Relaxed structures: Fm-3m RbBr(100) on Fm-3m SrO(100)

5 cells of RbBr(100) on 9 of SrO(100), with [031] along [011]; the film is strained by +0.8% and +0.8% in the plane and +0.1% along its normal. The learned potential PET-MAD placed the film on the substrate, for up to three pairs of terminations. DFT then relaxed up to 6 Å on each side of the interface, with the rest of the substrate held and the rest of the film rigid, and the same atoms of each slab alone.

The interface (30 Br, 63 O, 30 Rb and 63 Sr atoms), relaxed in r2SCAN+rVV10:
186
Lattice="10.9224 0 0 0 10.9224 0 0 0 50.4" pbc="T T F"
Sr 0 0 7.244
Sr 3.64 0 7.244
Sr 7.281 0 7.244
Sr 0 3.641 7.244
Sr 3.64 3.641 7.244
Sr 7.281 3.641 7.244
Sr 0 7.282 7.244
Sr 3.64 7.282 7.244
Sr 7.281 7.282 7.244
O 1.819 1.816 7.315
O 5.46 1.816 7.315
O 9.101 1.816 7.315
O 1.819 5.457 7.315
O 5.46 5.457 7.315
O 9.101 5.457 7.315
O 1.819 9.098 7.315
O 5.46 9.098 7.315
O 9.101 9.098 7.315
O 3.639 0.001 9.795
O 7.28 0.001 9.795
O 10.921 0.001 9.795
Sr 1.821 1.822 9.794
Sr 5.462 1.822 9.794
Sr 9.102 1.822 9.794
O 3.639 3.642 9.795
O 7.28 3.642 9.795
O 10.921 3.642 9.795
Sr 1.821 5.463 9.794
Sr 5.462 5.463 9.794
Sr 9.102 5.463 9.794
O 3.639 7.283 9.795
O 7.28 7.283 9.795
O 10.921 7.283 9.795
Sr 1.821 9.104 9.794
Sr 5.462 9.104 9.794
Sr 9.102 9.104 9.794
Sr 0 0 12.376
Sr 3.641 0 12.376
Sr 7.282 0 12.376
O 1.82 1.82 12.376
O 5.461 1.82 12.376
O 9.102 1.82 12.376
Sr 0 3.641 12.376
Sr 3.641 3.641 12.376
Sr 7.282 3.641 12.376
O 1.82 5.461 12.376
O 5.461 5.461 12.376
O 9.102 5.461 12.376
Sr 0 7.282 12.376
Sr 3.641 7.282 12.376
Sr 7.282 7.282 12.376
O 1.82 9.102 12.376
O 5.461 9.102 12.376
O 9.102 9.102 12.376
O 0 0 14.95
O 3.641 0 14.95
O 7.282 0 14.95
Sr 1.82 1.82 14.95
Sr 5.461 1.82 14.95
Sr 9.102 1.82 14.95
O 0 3.641 14.95
O 3.641 3.641 14.95
O 7.282 3.641 14.95
Sr 1.82 5.461 14.95
Sr 5.461 5.461 14.95
Sr 9.102 5.461 14.95
O 0 7.282 14.95
O 3.641 7.282 14.95
O 7.282 7.282 14.95
Sr 1.82 9.102 14.95
Sr 5.461 9.102 14.95
Sr 9.102 9.102 14.95
Sr 0 0 17.524
Sr 3.641 0 17.524
Sr 7.282 0 17.524
O 1.82 1.82 17.524
O 5.461 1.82 17.524
O 9.102 1.82 17.524
Sr 0 3.641 17.524
Sr 3.641 3.641 17.524
Sr 7.282 3.641 17.524
O 1.82 5.461 17.524
O 5.461 5.461 17.524
O 9.102 5.461 17.524
Sr 0 7.282 17.524
Sr 3.641 7.282 17.524
Sr 7.282 7.282 17.524
O 1.82 9.102 17.524
O 5.461 9.102 17.524
O 9.102 9.102 17.524
O 7.269 0.018 20.129
O 10.921 0 20.084
Sr 1.833 1.821 20.087
Sr 5.447 1.805 20.126
Sr 9.099 1.832 20.088
O 3.628 3.645 20.118
O 7.275 3.627 20.117
O 0.02 3.654 20.129
Sr 9.119 5.446 20.123
Sr 1.806 5.477 20.125
Sr 5.46 5.461 20.057
O 3.645 7.297 20.116
O 7.297 7.275 20.115
O 10.906 7.268 20.129
Sr 1.821 9.091 20.088
Sr 5.478 9.117 20.122
Sr 9.091 9.1 20.089
O 3.656 10.905 20.129
Sr 10.92 0.003 22.53
O 1.842 1.781 22.541
O 9.137 1.845 22.545
O 5.458 5.464 22.461
O 1.782 9.086 22.547
O 9.083 9.136 22.55
Sr 7.245 3.631 22.618
Sr 3.628 3.677 22.62
Sr 7.295 7.242 22.612
Sr 3.679 7.299 22.615
Sr 7.316 0.034 22.714
O 5.399 1.841 22.685
Sr 0.038 3.607 22.706
O 9.083 5.396 22.669
O 1.845 5.524 22.678
Sr 10.888 7.313 22.716
O 5.528 9.078 22.664
Sr 3.608 10.883 22.708
Rb 4.527 2.095 25.89
Br 1.1 3.21 25.944
Rb 8.821 4.417 25.915
Rb 2.188 6.397 25.906
Rb 6.504 8.728 25.924
Br 3.311 9.812 25.946
Br 7.715 0.999 25.955
Br 5.516 5.406 25.966
Br 9.913 7.613 25.957
Rb 0.058 10.864 26.101
Br 4.412 2.129 29.334
Br 8.789 4.318 29.342
Br 2.225 6.507 29.339
Br 6.6 8.692 29.344
Rb 7.683 1.05 29.377
Rb 1.145 3.235 29.372
Rb 5.505 5.409 29.372
Rb 9.87 7.589 29.379
Rb 3.329 9.776 29.374
Br 0.045 10.873 29.408
Br 7.689 1.045 32.786
Rb 4.413 2.138 32.786
Br 1.136 3.23 32.786
Rb 8.782 4.322 32.786
Br 5.505 5.414 32.786
Rb 2.228 6.506 32.786
Br 9.874 7.599 32.786
Rb 6.597 8.691 32.786
Br 3.321 9.783 32.786
Rb 0.044 10.875 32.786
Rb 7.689 1.045 36.219
Br 4.413 2.138 36.219
Rb 1.136 3.23 36.219
Br 8.782 4.322 36.219
Rb 5.505 5.414 36.219
Br 2.228 6.506 36.219
Rb 9.874 7.599 36.219
Br 6.597 8.691 36.219
Rb 3.321 9.783 36.219
Br 0.044 10.875 36.219
Br 7.685 1.042 39.654
Rb 4.425 2.144 39.661
Br 1.131 3.227 39.654
Rb 8.794 4.329 39.661
Br 5.5 5.411 39.654
Rb 2.24 6.513 39.661
Br 9.869 7.596 39.654
Rb 6.609 8.698 39.661
Br 3.316 9.78 39.654
Rb 0.056 10.882 39.661
Rb 7.691 1.043 43.076
Br 4.413 2.133 43.078
Rb 1.137 3.227 43.076
Br 8.782 4.317 43.078
Rb 5.506 5.412 43.076
Br 2.229 6.502 43.078
Rb 9.875 7.596 43.076
Br 6.598 8.686 43.078
Rb 3.322 9.78 43.076
Br 0.044 10.871 43.078

The strained slab of Fm-3m RbBr(100) alone (30 Br and 30 Rb atoms), relaxed in r2SCAN+rVV10:
60
Lattice="10.9224 0 0 0 10.9224 0 0 0 30.24" pbc="T T F"
Br 7.687 1.052 6.545
Rb 4.411 2.143 6.543
Br 1.134 3.236 6.545
Rb 8.78 4.328 6.543
Br 5.502 5.421 6.545
Rb 2.226 6.512 6.543
Br 9.871 7.605 6.545
Rb 6.595 8.697 6.543
Br 3.318 9.79 6.545
Rb 0.042 10.881 6.543
Rb 7.688 1.051 9.968
Br 4.411 2.144 9.97
Rb 1.135 3.236 9.968
Br 8.78 4.328 9.97
Rb 5.504 5.42 9.968
Br 2.226 6.513 9.97
Rb 9.873 7.605 9.968
Br 6.595 8.697 9.97
Rb 3.319 9.789 9.968
Br 0.042 10.882 9.97
Br 7.687 1.052 13.405
Rb 4.41 2.145 13.405
Br 1.133 3.237 13.405
Rb 8.779 4.329 13.405
Br 5.502 5.421 13.405
Rb 2.226 6.513 13.405
Br 9.871 7.606 13.405
Rb 6.595 8.698 13.405
Br 3.318 9.79 13.405
Rb 0.041 10.883 13.405
Rb 7.687 1.052 16.838
Br 4.41 2.145 16.838
Rb 1.133 3.237 16.838
Br 8.779 4.329 16.838
Rb 5.502 5.421 16.838
Br 2.226 6.513 16.838
Rb 9.871 7.606 16.838
Br 6.595 8.698 16.838
Rb 3.318 9.79 16.838
Br 0.041 10.883 16.838
Br 7.682 1.049 20.272
Rb 4.422 2.151 20.279
Br 1.129 3.234 20.272
Rb 8.791 4.336 20.279
Br 5.497 5.418 20.272
Rb 2.238 6.52 20.279
Br 9.866 7.603 20.272
Rb 6.607 8.705 20.279
Br 3.313 9.787 20.272
Rb 0.053 10.889 20.279
Rb 7.688 1.05 23.695
Br 4.411 2.14 23.697
Rb 1.135 3.234 23.695
Br 8.78 4.324 23.697
Rb 5.504 5.419 23.695
Br 2.226 6.509 23.697
Rb 9.873 7.603 23.695
Br 6.595 8.693 23.697
Rb 3.319 9.788 23.695
Br 0.042 10.878 23.697
